Relaxed structures: amorphous Al53Ca47 oxide

A learned potential made each cell by melting and quenching, and DFT then relaxed it at 0 K.

A cell of the glass, with its volume free (Al24Ca21O57), relaxed in r2SCAN+rVV10:
102
Lattice="11.1949 0 0 0 11.1949 0 0 0 11.1949" pbc="T T T"
O 4.764 4.196 0.463
O 0.423 10.127 0.477
O 9.525 0.721 0.603
O 7.151 2.352 0.833
O 4.809 9.564 0.784
Ca 3.508 0.267 0.933
O 1.596 4.672 1.013
O 10.218 6.006 1.106
O 7.504 5.147 1.199
Al 6.288 3.824 1.292
O 1.302 7.667 1.291
O 9.803 3.394 1.394
Al 8.735 1.979 1.511
Al 3.323 4.244 1.525
Ca 3.641 7.733 1.623
O 7.31 9.947 1.621
Ca 9.477 9.878 1.556
Ca 0.86 2.562 1.682
Al 0.706 6.069 1.703
O 3.108 2.494 1.914
Al 1.068 9.318 1.923
Al 9.104 4.925 1.967
Al 5.681 9.763 2.25
O 2.626 9.867 2.346
O 3.561 5.674 2.637
O 5.207 0.008 3.11
O 6.001 3.826 3.051
Ca 6.362 6.064 3.143
O 10.996 9.538 3.094
O 5.546 8.258 3.168
O 8.748 1.61 3.261
O 0.787 5.799 3.449
O 8.728 5.293 3.627
Ca 4.615 2.168 3.703
O 0.459 2.04 3.854
Al 2.436 5.511 4.029
Ca 7.264 0.057 4.286
O 2.888 3.837 4.412
Ca 3.211 10.464 4.392
Al 10.077 1.579 4.464
Ca 7.67 3.54 4.709
Al 1.746 2.61 4.915
Ca 10.288 6.276 4.9
Al 10.978 9.781 4.851
Al 5.701 8.225 4.957
O 9.902 0.002 5.219
O 2.921 1.338 5.261
O 6.315 1.717 5.314
O 5.88 6.527 5.343
O 10.015 8.422 5.401
O 7.172 9.154 5.431
O 1.384 9.771 5.467
O 2.685 6.275 5.566
O 4.478 9.173 5.664
O 9.58 2.699 5.762
Ca 4.511 4.781 5.985
Al 8.577 8.596 6.347
O 1.103 3.226 6.401
Ca 2.649 8.356 6.565
O 6.672 4.076 6.669
Al 3.376 1.385 6.937
Al 6.19 2.4 6.948
Al 10.645 3.492 6.914
O 10.664 5.281 7.032
O 8.472 6.982 7.042
O 4.432 2.738 7.268
Ca 9.257 0.77 7.528
Ca 1.797 5.245 7.458
Ca 6.01 9.939 7.546
O 4.242 0.016 7.573
Ca 6.529 6.091 7.628
O 8.524 9.688 7.735
O 7.118 1.402 8.042
Al 9.744 6.388 8.112
O 4.281 5.387 8.249
O 2.203 1.23 8.308
O 10.564 2.567 8.417
O 2.151 7.206 8.394
O 4.967 8.115 8.501
O 10.473 7.817 8.886
Al 1.018 2.283 9.042
Al 3.777 6.892 8.974
Al 3.495 0.219 9.146
Al 9.564 9.304 9.119
O 10.453 10.82 9.225
O 1.623 3.902 9.286
O 9.109 5.39 9.38
Ca 3.881 3.554 9.56
O 6.178 10.199 9.88
O 3.178 9.95 9.977
Ca 1.436 8.409 10.132
Ca 6.501 1.174 10.151
O 4.27 1.366 10.223
Al 4.787 8.838 10.267
Ca 10.729 4.26 10.448
O 3.62 7.409 10.639
O 0.723 1.692 10.704
O 8.783 9.057 10.698
Al 10.897 0.271 10.777
Ca 8.309 6.703 10.926
O 6.358 7.768 10.906
Al 7.08 9.335 11.116

A cell of the glass, with its volume free (Al24Ca21O57), relaxed in r2SCAN+rVV10:
102
Lattice="11.0129 0 0 0 11.0129 0 0 0 11.0129" pbc="T T T"
O 1.009 1.076 0.039
Ca 7.824 2.24 0.029
O 9.586 6.094 0.181
Al 7.015 8.955 0.238
Ca 4.18 4.751 0.648
Ca 1.048 6.078 0.675
O 3.732 1.357 1.04
O 8.546 8.893 1.062
O 5.946 6.041 1.306
Al 5.28 2.252 1.445
O 8.005 4.026 1.357
O 5.679 8.905 1.428
Al 0.139 0.716 1.511
O 9.558 1.425 1.454
Al 1.415 8.947 1.463
O 2.735 10.058 1.528
O 10.956 4.178 1.582
Al 9.418 4.981 1.64
O 10.958 9.987 1.831
O 6.697 1.349 1.951
O 2.527 5.091 1.975
Al 2.829 0.543 2.415
Al 5.72 7.408 2.377
Al 9.333 9.497 2.467
O 1.605 7.594 2.582
Al 8.296 1.377 2.735
O 1.263 1.33 2.756
O 4.897 3.315 2.757
Ca 6.68 4.68 3.056
Al 2.77 6.343 3.142
Ca 5.946 10.467 3.201
Ca 1.292 3.718 3.276
O 9.145 5.641 3.275
O 4.414 6.748 3.327
O 8.394 10.71 3.297
O 7.027 7.585 3.638
O 3.833 0.591 3.831
O 9.713 8.432 3.779
O 8.488 2.484 4.081
Al 8.642 7.086 4.121
O 4.761 9.181 4.512
O 2.048 5.704 4.622
Ca 0.734 8.039 4.685
O 1.738 9.97 4.752
Ca 0.424 0.792 4.95
Ca 4.933 2.281 4.91
Al 3.456 10.201 4.954
O 6.629 0.757 5.156
Ca 9.27 4.318 5.192
O 0.293 3.165 5.302
O 6.851 5.092 5.284
Ca 5.32 7.166 5.355
Al 8.07 1.64 5.602
Ca 7.819 9.843 5.593
O 9.158 6.95 5.852
O 9.347 0.496 6.053
Al 2.294 5.82 6.358
O 3.766 10.572 6.684
O 1.789 1.44 6.773
O 8 3.026 6.782
Al 6.585 4.344 6.837
O 0.923 6.899 6.771
Al 0.925 2.972 6.936
O 5.205 3.284 6.877
O 3.685 6.675 6.885
O 6.228 8.615 6.899
Al 10.301 6.418 7.078
O 2.021 4.346 7.397
O 9.9 4.761 7.48
Al 5.095 9.778 7.589
Al 2.466 0.152 7.764
Ca 7.791 7.59 8.027
O 6.099 0.132 8.055
Ca 10.345 0.188 8.089
O 10.815 2.454 8.229
Al 9.132 3.053 8.195
O 6.721 5.426 8.227
O 1.213 10.039 8.169
O 8.731 9.695 8.648
Ca 5.142 2.113 8.693
Ca 4.948 6.848 8.732
O 9.884 7.014 8.676
Ca 2.03 8.069 8.707
O 4.18 8.978 8.9
O 8.425 1.457 8.996
Al 7.525 10.916 9.03
Al 2.227 4.646 9.161
O 3.325 0.724 9.266
Al 9.955 5.427 9.48
O 8.97 3.947 9.734
O 0.618 5.031 9.719
O 3.218 5.915 9.822
O 6.915 7.682 10.057
O 2.557 3.25 10.162
Ca 9.905 8.458 10.375
Al 2.626 1.588 10.609
Ca 11.011 3.024 10.635
Ca 7.24 5.443 10.638
O 6.753 10.583 10.587
Ca 4.362 10.084 10.81
O 5.623 2.982 10.868
O 1.093 8.236 10.907

A cell of the glass, with its volume free (Al24Ca22O58), relaxed in r2SCAN+rVV10:
104
Lattice="11.1723 0 0 0 11.1723 0 0 0 11.1723" pbc="T T T"
O 8.135 7.832 0.178
Al 10.495 9.837 0.321
Al 5.874 9.321 0.518
O 5.161 10.856 0.932
O 10.529 0.339 0.964
O 5.221 2.273 1.038
O 1.045 2.968 1.188
Al 3.803 0.678 1.374
Al 8.37 3.426 1.567
Ca 5.015 6.519 1.613
O 9.871 4.296 1.687
O 7.293 4.909 1.697
Ca 0.839 7.341 1.666
O 10.075 8.801 1.687
O 7.963 10.475 1.733
Al 8.222 8.584 1.835
O 6.345 8.498 1.975
O 2.805 10.456 2.122
Al 9.281 0.336 2.234
Ca 1.189 1.015 2.235
O 3.838 4.502 2.169
Al 0.207 3.841 2.446
O 8.46 1.925 2.53
Al 4.614 3.016 2.53
O 3.365 1.785 2.712
O 3.037 7.087 2.661
Ca 6.447 0.807 2.914
O 1.055 5.306 2.86
Al 2.772 5.402 3.191
Al 7.544 5.928 3.224
O 8.481 7.449 3.239
O 1.221 8.638 3.497
O 0.048 2.583 3.738
O 5.937 6.396 3.727
O 9.979 10.936 3.718
Al 2.373 9.975 3.772
O 5.589 2.864 3.932
Ca 5.41 8.634 4.103
Ca 10.351 8.54 4.174
O 8.173 4.809 4.428
O 5.193 11.052 4.37
O 1.736 0.284 4.51
Al 2.383 7.476 4.458
Ca 8.909 2.681 4.702
O 3.141 5.781 4.872
O 3.328 8.941 4.923
Al 0.75 1.631 5.085
Ca 3.845 1.644 5.129
O 7.774 0.612 5.274
Ca 5.481 4.816 5.252
Al 9.411 11.133 5.351
O 1.273 7.52 5.839
Al 6.233 11.041 5.771
O 10.482 1.176 6.067
O 1.746 2.596 6.129
Al 8.679 5.261 6.052
O 9.78 6.632 6.075
O 6.299 9.34 6.177
O 9.668 9.652 6.178
Ca 8.085 8.135 6.35
O 9.171 3.729 6.707
O 4.748 3.322 6.755
O 7.182 5.895 6.799
Al 0.119 6.868 6.921
O 5.389 0.573 7.132
Ca 2.632 8.583 7.316
Ca 2.753 4.062 7.5
Ca 11.144 2.867 7.589
O 0.645 5.425 7.736
Al 5.032 2.09 7.977
Ca 10.749 10.389 8.089
O 0.26 8.197 8.162
Ca 5.46 9.654 8.307
Al 6.721 6.548 8.387
O 5.053 7.185 8.384
O 7.696 8.039 8.516
Ca 8.068 3.56 8.674
O 3.473 2.09 8.776
O 3.026 10.35 8.795
O 0.657 0.994 9.004
O 6.251 2.358 9.185
Al 2.418 0.807 9.305
Al 0.338 4.999 9.418
O 1.517 3.761 9.533
O 10.041 4.075 9.523
O 2.546 7.506 9.461
O 7.23 5.419 9.595
Al 0.851 7.766 9.746
Al 4.137 6.918 9.874
Al 8.122 8.888 9.969
O 9.557 9.89 9.982
O 6.71 9.937 10.209
O 0.118 6.374 10.523
O 4.263 5.389 10.677
Ca 10.841 2.306 10.759
Ca 6.769 0.989 10.884
Ca 6.037 4.023 10.857
O 4.686 8.181 11.019
O 0.811 9.021 10.984
Ca 2.934 9.639 11.036
O 2.707 0.856 11.125
O 8.133 2.828 11.118
Ca 8.995 5.718 11.066
Ca 2.897 3.434 11.16

A cell of the glass, with its volume free (Al24Ca21O57), relaxed in r2SCAN+rVV10:
102
Lattice="11.1055 0 0 0 11.1055 0 0 0 11.1055" pbc="T T T"
O 2.936 4.869 0.105
O 6.518 9.453 0.31
O 6.173 1.222 0.4
Al 1.503 3.903 0.404
Al 7.025 2.743 0.485
Al 2.468 10.13 0.614
O 9.086 6.018 0.741
Ca 1.781 6.813 0.779
O 9.423 9.575 0.845
O 10.452 1.494 1.004
O 5.931 3.996 1.04
O 3.576 0.273 1.066
O 0.36 4.903 1.198
O 3.153 8.599 1.197
O 1.985 2.516 1.342
Ca 4.695 5.751 1.413
O 0.891 10.484 1.404
O 8.239 2.816 1.816
O 0.099 7.561 1.939
Al 10.354 5.996 1.974
Al 10.731 9.265 1.979
Al 0.895 1.256 2.117
Al 9.421 1.691 2.47
Ca 6.823 10.346 2.497
O 5.337 7.509 2.577
Al 3.965 8.615 2.74
Al 3.881 0.576 2.766
O 2.762 5.944 2.807
Ca 3.075 3.628 3.133
Ca 6.542 3.687 3.139
O 4.652 10.161 3.246
O 4.812 1.97 3.278
O 2.207 0.758 3.4
O 10.901 1.969 3.391
O 8.437 0.6 3.48
O 10.355 5.554 3.648
O 7.664 8.594 3.64
O 10.515 9.261 3.716
Al 6.555 7.263 3.825
O 4.839 4.902 3.936
O 7.46 5.744 4.097
Al 3.806 6.39 4.236
O 3.076 8.117 4.198
Ca 0.816 7.334 4.363
Al 9.116 8.732 4.596
Al 9.085 5.642 4.836
O 2.29 2.91 5.064
Al 8.262 0.224 5.195
Al 2.108 1.096 5.157
O 5.383 7.294 5.173
Ca 10.881 2.953 5.385
O 9.414 7.246 5.496
O 6.539 11.09 5.517
Ca 5.167 1.733 5.576
Ca 4.554 9.44 5.565
O 2.92 5.8 5.771
O 3.488 0.359 5.947
O 9.154 4.292 5.91
Ca 5.978 5.345 5.949
O 8.856 9.812 5.95
O 0.701 0.855 6.131
Al 2.762 4.048 6.343
O 9.063 1.233 6.439
O 4.425 3.678 6.705
O 0.902 7.301 6.965
Al 2.666 7.023 7.093
Al 10.514 0.504 7.237
O 1.339 3.699 7.335
Ca 9.562 8.231 7.504
O 3.413 8.572 7.492
O 6.425 2.082 7.562
Ca 7.193 0.081 7.72
Ca 8.516 3.356 7.883
O 6.668 4.817 7.939
Al 5.543 3.469 8.068
O 10.62 10.136 8.215
Ca 3.327 11.027 8.199
O 10.657 1.737 8.548
Ca 0.493 5.48 8.465
O 2.835 5.983 8.522
Al 1.128 2.549 8.701
Ca 1.186 8.752 8.716
O 5.373 10.649 9.11
O 2.495 1.64 9.204
O 9.463 5.324 9.207
O 4.652 3.733 9.505
Al 3.86 5.266 9.735
O 8.489 7.865 9.724
O 8.078 10.754 9.841
O 0.723 3.676 9.986
Ca 7.073 5.423 10.029
O 0.232 7.227 10.045
Ca 4.552 8.607 9.966
O 2.517 9.809 10.026
O 7.833 3.203 10.141
Ca 10.315 0.161 10.327
O 4.998 6.462 10.344
Al 9.691 6.683 10.309
Al 6.401 10.975 10.476
Al 8.176 9.204 10.797
Ca 3.924 2.125 10.932
Ca 9.775 3.694 11.067

A cell of the glass, with its volume free (Al24Ca21O57), relaxed in r2SCAN+rVV10:
102
Lattice="11.0779 0 0 0 11.0779 0 0 0 11.0779" pbc="T T T"
Al 8.71 1.242 0.04
O 5.511 4.161 0.027
O 5.047 10.433 0.253
O 10.463 1.312 0.419
O 2.52 0.668 0.576
O 2.469 8.972 0.585
Ca 5.42 1.704 0.688
O 2.792 5.378 0.769
O 5.244 7.514 0.837
Al 2.362 2.35 0.97
Ca 9.106 7.765 1.245
O 9.811 3.812 1.322
Al 4.355 4.564 1.272
Ca 0.6 10.485 1.279
O 7.565 1.298 1.378
Al 5.537 9.18 1.38
O 7.834 5.764 1.697
O 3.83 2.923 1.782
O 0.376 7.099 1.768
Al 10.625 2.333 1.858
O 7.125 8.647 1.904
Ca 3.303 7.232 1.972
O 1.2 2.705 2.242
Al 6.401 6.805 2.2
O 5.063 5.556 2.506
Al 8.695 4.453 2.574
Ca 0.647 5.054 2.69
O 4.537 9.476 2.834
Al 8.18 1.5 2.988
O 9.824 8.974 3.041
O 9.94 1.344 3.097
Al 0.244 8.097 3.213
O 1.314 9.516 3.249
O 7.682 3.198 3.338
O 9.813 4.841 3.821
Al 3.004 9.52 3.755
O 6.742 6.992 3.985
Ca 7.696 9.156 3.953
Ca 5.378 0.455 4.132
O 2.405 5.059 4.084
O 7.655 0.398 4.199
Ca 2.776 2.86 4.187
O 3.134 0.063 4.407
Ca 5.908 4.708 4.441
O 3.118 7.809 4.369
O 0.456 7.029 4.573
Ca 10.501 10.56 4.661
O 4.964 2.632 4.819
Al 2.07 6.485 5.014
Ca 9.23 6.4 5.177
Ca 5.183 7.841 5.389
Ca 8.434 2.831 5.585
O 5.972 9.925 5.572
O 9.04 8.871 5.733
O 7.673 4.833 6.023
Al 2.648 0.18 6.082
O 1.911 1.924 6.11
O 9.869 1.222 6.164
Al 5.189 2.333 6.53
O 5.129 5.883 6.462
O 0.991 10.697 6.518
Ca 7.99 10.791 6.584
O 3.465 9.568 6.678
Al 0.396 1.321 6.79
O 2.183 6.154 6.814
O 4.219 0.832 6.873
O 6.818 1.736 6.856
Al 5.061 10.339 7.005
Al 6.774 5.691 7.227
O 10.241 6.765 7.329
Al 9.035 8.079 7.327
O 7.429 7.314 7.432
O 4.468 3.502 7.569
Al 3.816 5.905 7.658
Al 0.79 6.614 7.914
Al 2.964 8.842 8.213
O 9.383 9.517 8.258
O 6.153 10.095 8.295
O 4.121 7.546 8.363
O 0.533 1.541 8.513
O 1.353 8.189 8.503
Ca 2.919 1.873 8.651
O 6.464 4.991 8.803
Ca 0.408 10.301 8.76
Ca 6.761 1.062 9.009
O 3.628 5.04 9.213
O 2.893 10.326 9.22
Al 5.088 3.904 9.277
O 0.889 5.61 9.436
Ca 6.14 8.046 9.41
O 4.937 2.123 9.684
Ca 10.717 3.01 9.848
O 8.417 2.605 10.032
Al 8.981 9.387 9.959
Al 2.266 4.853 10.251
O 8.203 7.871 10.288
O 8.229 10.91 10.266
O 1.902 3.158 10.531
Ca 7.657 4.698 10.673
Ca 0.979 7.633 10.765
O 10.556 9.315 10.797
Al 3.312 10.328 10.948
